Relaxed crystal structures

Ag2InGaS4 (I-4), relaxed in HSE06+D3:
{"group": "I-4", "cell": {"a": 5.763, "c": 10.735}, "sites": [["Ag", "2a", 0, 0, 0], ["Ag", "2c", 0, 0.5, 0.25], ["In", "2b", 0, 0, 0.5], ["Ga", "2d", 0, 0.5, 0.75], ["S", "8g", 0.2249, 0.2646, 0.6313]]}

LiCuIn2Se4 (I-4), relaxed in HSE06+D3:
{"group": "I-4", "cell": {"a": 5.78, "c": 11.568}, "sites": [["Li", "2a", 0, 0, 0], ["Cu", "2c", 0, 0.5, 0.25], ["In", "2b", 0, 0, 0.5], ["In", "2d", 0, 0.5, 0.75], ["Se", "8g", 0.2297, 0.2531, 0.1264]]}

Na2InAlS4 (I-4), relaxed in HSE06+D3:
{"group": "I-4", "cell": {"a": 6.36, "c": 9.139}, "sites": [["Na", "2a", 0, 0, 0], ["Na", "2c", 0, 0.5, 0.25], ["In", "2b", 0, 0, 0.5], ["Al", "2d", 0, 0.5, 0.75], ["S", "8g", 0.2014, 0.2657, 0.6327]]}

Ag2InAlSe4 (I-4), relaxed in HSE06+D3:
{"group": "I-4", "cell": {"a": 6.006, "c": 11.201}, "sites": [["Ag", "2a", 0, 0, 0], ["Ag", "2c", 0, 0.5, 0.25], ["In", "2b", 0, 0, 0.5], ["Al", "2d", 0, 0.5, 0.75], ["Se", "8g", 0.2285, 0.2648, 0.6319]]}

Cu2InAlSe4 (I-4), relaxed in HSE06+D3:
{"group": "I-4", "cell": {"a": 5.644, "c": 11.213}, "sites": [["Cu", "2a", 0, 0, 0], ["Cu", "2c", 0, 0.5, 0.25], ["In", "2b", 0, 0, 0.5], ["Al", "2d", 0, 0.5, 0.75], ["Se", "8g", 0.2342, 0.2397, 0.8683]]}

Cu2InAlS4 (I-4), relaxed in HSE06+D3:
{"group": "I-4", "cell": {"a": 5.368, "c": 10.693}, "sites": [["Cu", "2a", 0, 0, 0], ["Cu", "2c", 0, 0.5, 0.25], ["In", "2b", 0, 0, 0.5], ["Al", "2d", 0, 0.5, 0.75], ["S", "8g", 0.2325, 0.243, 0.8676]]}
